Relaxed structures: SbAlSe3

One point defect at a time was put into SbAlSe3: Al vacancy; Se vacancy (next to 3 Sb); Al interstitial. The perfect cell has 35 atoms. Its lattice was held, and the atoms relaxed.

A neutral Al vacancy in SbAlSe3 (P3m1), 35-atom cell, spin-polarized, relaxed in PBE+D3(BJ) (VASP):
{"group": "P3", "cell": {"a": 10.389, "c": 9.757}, "sites": [["Al", "3d", 0.0575, 0.8132, 0.3929], ["Al", "3d", 0.4634, 0.089, 0.3928], ["Sb", "1a", 0, 0, 0.8336], ["Sb", "3d", 0.1507, 0.4387, 0.8037], ["Sb", "3d", 0.4245, 0.2816, 0.8258], ["Se", "1a", 0, 0, 0.3004], ["Se", "1b", "1/3", "2/3", 0.6259], ["Se", "1c", "2/3", "1/3", 0.9887], ["Se", "3d", 0.0466, 0.813, 0.6387], ["Se", "3d", 0.098, 0.6199, 0.9804], ["Se", "3d", 0.1424, 0.428, 0.2997], ["Se", "3d", 0.239, 0.0421, 0.9876], ["Se", "3d", 0.4308, 0.2927, 0.3007], ["Se", "3d", 0.4804, 0.0989, 0.638]]}

A neutral Se vacancy (next to 3 Sb) in SbAlSe3 (P3m1), 35-atom cell, relaxed in PBE+D3(BJ) (VASP):
{"group": "P3", "cell": {"a": 10.389, "c": 9.757}, "sites": [["Al", "1a", 0, 0, 0.3963], ["Al", "3d", 0.1423, 0.4281, 0.3952], ["Al", "3d", 0.4287, 0.2848, 0.4001], ["Sb", "1c", "2/3", "1/3", 0.8203], ["Sb", "3d", 0.1153, 0.6236, 0.8237], ["Sb", "3d", 0.2401, 0.0528, 0.8231], ["Se", "1a", 0, 0, 0.6334], ["Se", "1c", "2/3", "1/3", 0.2931], ["Se", "3d", 0.0537, 0.8084, 0.9847], ["Se", "3d", 0.095, 0.6192, 0.2918], ["Se", "3d", 0.141, 0.4268, 0.634], ["Se", "3d", 0.2387, 0.0489, 0.2908], ["Se", "3d", 0.4303, 0.2961, 0.6386], ["Se", "3d", 0.4747, 0.0894, 0.9837]]}

A neutral Al interstitial in SbAlSe3 (P3m1), 35-atom cell, relaxed in PBE+D3(BJ) (VASP):
36
Lattice="0 0 9.7573 -1.9633 10.2017 0 -9.8166 3.4006 0" pbc="T T T"
Se -7.959 6.756 0.035
Se -9.765 10.296 0.069
Se -5.935 10.323 0.072
Se -5.84 3.409 0.207
Al -9.928 7.988 0.702
Sb -1.955 1.214 1.476
Sb -7.942 4.436 1.628
Sb -3.762 4.718 1.643
Sb -2.139 7.805 1.639
Sb -5.986 7.964 1.644
Sb -7.835 11.418 1.839
Se -6.062 5.573 3.268
Se -4.089 9.363 3.3
Sb -10.468 8.077 3.363
Se -3.794 2.454 3.495
Se -9.991 12.403 3.536
Se -7.946 9.001 3.602
Se -9.788 5.574 3.653
Se -3.255 6.526 4.377
Al -5.371 5.653 5.573
Al -3.576 8.7 5.604
Al -3.629 2.128 5.822
Al -7.641 8.972 5.946
Al -9.571 12.42 5.861
Al -9.561 5.507 6.018
Al -1.775 5.575 5.982
Se -7.459 4.5 6.75
Se -1.726 0.862 6.765
Se -5.65 7.843 6.76
Se -7.598 11.263 6.827
Se -3.758 4.305 6.946
Se -9.589 7.823 6.972
Se -1.606 7.916 7.015
Se -2.037 3.526 9.53
Se -4.097 6.854 9.721
Se -2.107 9.965 9.753
